Relaxed structures: Fm-3m KCl(100) on I4/mcm SrS2(112)

8 cells of KCl(100) on 3 of SrS2(112), with [011] along [1-10]; the film is strained by −2.1% and −2.2% in the plane and +0.7% along its normal. The learned potential PET-MAD placed the film on the substrate, for up to three pairs of terminations. DFT then relaxed up to 6 Å on each side of the interface, with the rest of the substrate held and the rest of the film rigid, and the same atoms of each slab alone.

The interface (48 Cl, 48 K, 84 S and 42 Sr atoms), relaxed in r2SCAN+rVV10:
222
Lattice="0 8.6307 0 -17.285 0 0 0 0 50.4" pbc="T T F"
S -12.641 6.473 6.75
S -6.879 6.473 6.75
S -1.118 6.473 6.75
S -13.584 1.102 7.474
S -7.822 1.102 7.474
S -2.06 1.102 7.474
S -13.579 3.219 7.474
S -7.817 3.219 7.474
S -2.055 3.219 7.474
Sr -16.5 4.351 7.568
Sr -10.738 4.351 7.568
Sr -4.976 4.351 7.568
Sr -16.504 8.599 7.569
Sr -10.742 8.599 7.569
Sr -4.98 8.599 7.569
S -14.245 6.478 8.115
S -8.483 6.478 8.115
S -2.721 6.478 8.115
S -16.026 2.158 9.646
S -10.265 2.158 9.646
S -4.503 2.158 9.646
Sr -13.9 0.006 10.33
Sr -8.138 0.006 10.33
Sr -2.377 0.006 10.33
Sr -13.903 4.313 10.329
Sr -8.141 4.313 10.329
Sr -2.379 4.313 10.329
S -16.773 5.419 10.354
S -11.011 5.419 10.354
S -5.25 5.419 10.354
S -16.768 7.526 10.353
S -11.007 7.526 10.353
S -5.245 7.526 10.353
S -11.835 2.159 11.06
S -6.074 2.159 11.06
S -0.312 2.159 11.06
S -13.476 6.473 12.507
S -7.715 6.473 12.507
S -1.953 6.473 12.507
Sr -17.145 0 13.204
Sr -11.383 0 13.204
Sr -5.621 0 13.204
S -14.264 1.106 13.204
S -8.502 1.106 13.204
S -2.74 1.106 13.204
S -14.264 3.209 13.204
S -8.502 3.209 13.204
S -2.74 3.209 13.204
Sr -17.145 4.315 13.204
Sr -11.383 4.315 13.204
Sr -5.621 4.315 13.204
S -15.051 6.473 13.901
S -9.29 6.473 13.901
S -3.528 6.473 13.901
S -16.709 2.158 15.367
S -10.947 2.158 15.367
S -5.185 2.158 15.367
Sr -14.615 0 16.063
Sr -8.854 0 16.063
Sr -3.092 0 16.063
Sr -14.615 4.315 16.063
Sr -8.854 4.315 16.063
Sr -3.092 4.315 16.063
S -11.734 5.422 16.063
S -5.973 5.422 16.063
S -0.211 5.422 16.063
S -11.734 7.524 16.063
S -5.973 7.524 16.063
S -0.211 7.524 16.063
S -12.522 2.158 16.76
S -6.76 2.158 16.76
S -0.998 2.158 16.76
S -14.179 6.473 18.226
S -8.417 6.473 18.226
S -2.656 6.473 18.226
Sr -12.086 0 18.923
Sr -6.324 0 18.923
Sr -0.562 0 18.923
S -14.966 1.106 18.923
S -9.205 1.106 18.923
S -3.443 1.106 18.923
S -14.966 3.209 18.923
S -9.205 3.209 18.923
S -3.443 3.209 18.923
Sr -12.086 4.315 18.923
Sr -6.324 4.315 18.923
Sr -0.562 4.315 18.923
S -15.754 6.473 19.619
S -9.992 6.473 19.619
S -4.231 6.473 19.619
S -11.642 2.157 21.065
S -5.873 2.156 21.13
S -0.133 2.156 21.096
Sr -15.312 0.005 21.748
Sr -15.312 4.308 21.748
S -12.436 5.416 21.727
S -12.435 7.526 21.726
Sr -9.558 0 21.767
Sr -9.559 4.313 21.767
Sr -3.8 4.318 21.843
S -6.665 5.413 21.808
S -0.937 5.414 21.785
S -6.664 7.529 21.808
S -0.935 7.527 21.784
Sr -3.799 8.625 21.842
S -13.219 2.157 22.463
S -7.445 2.157 22.544
S -1.687 2.156 22.526
S -14.84 6.471 23.82
S -9.109 6.471 23.896
S -3.376 6.469 24.124
Sr -1.15 0.003 24.609
S -15.654 1.095 24.584
S -10.001 1.096 24.564
S -15.654 3.213 24.583
S -10 3.212 24.561
Sr -12.775 4.327 24.557
Sr -7.054 4.33 24.647
Sr -1.15 4.306 24.61
Sr -12.776 8.615 24.557
Sr -7.053 8.612 24.647
S -4.13 1.091 24.734
S -4.129 3.219 24.736
S -16.517 6.47 25.075
S -10.843 6.471 25.067
S -5.112 6.47 25.328
K -10.626 2.163 27.521
Cl -13.022 0.021 27.598
K -15.437 2.163 27.561
Cl -13.023 4.305 27.598
Cl -0.505 0.041 27.66
Cl -8.42 4.349 27.687
Cl -0.506 4.283 27.663
Cl -8.42 8.606 27.691
K -2.666 2.161 27.761
K -15.363 6.48 27.826
K -2.663 6.478 27.767
K -10.692 6.479 28.012
K -6.469 2.163 28.232
K -6.413 6.477 28.203
Cl -4.518 0.031 28.409
Cl -4.516 4.293 28.41
K -13.107 0.032 30.93
K -0.193 0.014 30.939
Cl -15.283 2.162 30.879
Cl -10.913 2.163 30.873
K -13.108 4.292 30.93
K -0.194 4.311 30.938
K -8.761 0.01 31.046
K -8.762 4.316 31.047
Cl -15.263 6.478 30.974
Cl -2.291 2.162 31.124
Cl -10.948 6.478 31.082
Cl -2.281 6.479 31.099
Cl -6.655 2.164 31.236
Cl -6.66 6.478 31.226
K -4.432 0.004 31.28
K -4.431 4.322 31.28
Cl -13.108 0.003 34.23
Cl -8.786 0.003 34.23
Cl -4.465 0.003 34.23
Cl -0.144 0.003 34.23
K -15.268 2.161 34.23
K -10.947 2.161 34.23
K -6.626 2.161 34.23
K -2.304 2.161 34.23
Cl -13.108 4.319 34.23
Cl -8.786 4.319 34.23
Cl -4.465 4.319 34.23
Cl -0.144 4.319 34.23
K -15.268 6.476 34.23
K -10.947 6.476 34.23
K -6.626 6.476 34.23
K -2.304 6.476 34.23
K -13.108 0.003 37.371
K -8.786 0.003 37.371
K -4.465 0.003 37.371
K -0.144 0.003 37.371
Cl -15.268 2.161 37.371
Cl -10.947 2.161 37.371
Cl -6.626 2.161 37.371
Cl -2.304 2.161 37.371
K -13.108 4.319 37.371
K -8.786 4.319 37.371
K -4.465 4.319 37.371
K -0.144 4.319 37.371
Cl -15.268 6.476 37.371
Cl -10.947 6.476 37.371
Cl -6.626 6.476 37.371
Cl -2.304 6.476 37.371
Cl -13.103 0.008 40.508
Cl -8.782 0.008 40.508
Cl -4.461 0.008 40.508
Cl -0.14 0.008 40.508
K -15.262 2.166 40.508
K -10.941 2.166 40.508
K -6.619 2.166 40.508
K -2.298 2.166 40.508
Cl -13.103 4.323 40.508
Cl -8.782 4.323 40.508
Cl -4.461 4.323 40.508
Cl -0.14 4.323 40.508
K -15.262 6.481 40.508
K -10.941 6.481 40.508
K -6.619 6.481 40.508
K -2.298 6.481 40.508
K -13.108 0.006 43.618
K -8.787 0.006 43.618
K -4.466 0.006 43.618
K -0.144 0.006 43.618
Cl -15.27 2.164 43.642
Cl -10.948 2.164 43.642
Cl -6.627 2.164 43.642
Cl -2.306 2.164 43.642
K -13.108 4.322 43.618
K -8.787 4.322 43.618
K -4.466 4.322 43.618
K -0.144 4.322 43.618
Cl -15.27 6.48 43.642
Cl -10.948 6.48 43.642
Cl -6.627 6.48 43.642
Cl -2.306 6.48 43.642

The strained slab of Fm-3m KCl(100) alone (48 Cl and 48 K atoms), relaxed in r2SCAN+rVV10:
96
Lattice="0 8.6307 0 -17.285 0 0 0 0 28.8" pbc="T T F"
Cl -13.108 0.006 6.563
Cl -8.784 0.005 6.563
Cl -4.465 0.005 6.562
Cl -0.145 0.005 6.562
K -15.27 2.163 6.594
K -10.943 2.163 6.587
K -6.626 2.162 6.601
K -2.3 2.162 6.579
Cl -13.108 4.32 6.563
Cl -8.784 4.321 6.564
Cl -4.465 4.32 6.561
Cl -0.146 4.32 6.563
K -15.269 6.478 6.586
K -10.945 6.479 6.585
K -6.625 6.477 6.588
K -2.302 6.478 6.584
K -13.106 0 9.693
K -8.787 0 9.689
K -4.464 0 9.695
K -0.143 0 9.691
Cl -15.268 2.159 9.697
Cl -10.948 2.159 9.693
Cl -6.627 2.158 9.7
Cl -2.304 2.158 9.693
K -13.106 4.316 9.693
K -8.787 4.316 9.689
K -4.464 4.316 9.695
K -0.143 4.317 9.691
Cl -15.269 6.474 9.694
Cl -10.948 6.474 9.694
Cl -6.627 6.474 9.695
Cl -2.304 6.474 9.694
Cl -13.108 0 12.827
Cl -8.786 0 12.827
Cl -4.465 0 12.827
Cl -0.144 0 12.827
K -15.268 2.158 12.827
K -10.947 2.158 12.827
K -6.626 2.158 12.827
K -2.305 2.158 12.827
Cl -13.108 4.315 12.827
Cl -8.786 4.315 12.827
Cl -4.465 4.315 12.827
Cl -0.144 4.315 12.827
K -15.268 6.473 12.827
K -10.947 6.473 12.827
K -6.626 6.473 12.827
K -2.305 6.473 12.827
K -13.108 0 15.968
K -8.786 0 15.968
K -4.465 0 15.968
K -0.144 0 15.968
Cl -15.268 2.158 15.968
Cl -10.947 2.158 15.968
Cl -6.626 2.158 15.968
Cl -2.305 2.158 15.968
K -13.108 4.315 15.968
K -8.786 4.315 15.968
K -4.465 4.315 15.968
K -0.144 4.315 15.968
Cl -15.268 6.473 15.968
Cl -10.947 6.473 15.968
Cl -6.626 6.473 15.968
Cl -2.305 6.473 15.968
Cl -13.103 0.004 19.106
Cl -8.782 0.004 19.106
Cl -4.461 0.004 19.106
Cl -0.14 0.004 19.106
K -15.262 2.162 19.105
K -10.941 2.162 19.105
K -6.619 2.162 19.105
K -2.298 2.162 19.105
Cl -13.103 4.319 19.106
Cl -8.782 4.319 19.106
Cl -4.461 4.319 19.106
Cl -0.14 4.319 19.106
K -15.262 6.477 19.105
K -10.941 6.477 19.105
K -6.619 6.477 19.105
K -2.298 6.477 19.105
K -13.108 0.003 22.215
K -8.787 0.003 22.215
K -4.466 0.003 22.215
K -0.144 0.003 22.215
Cl -15.27 2.161 22.239
Cl -10.948 2.161 22.239
Cl -6.627 2.161 22.239
Cl -2.306 2.161 22.239
K -13.108 4.318 22.215
K -8.787 4.318 22.215
K -4.466 4.318 22.215
K -0.144 4.318 22.215
Cl -15.27 6.476 22.239
Cl -10.948 6.476 22.239
Cl -6.627 6.476 22.239
Cl -2.306 6.476 22.239
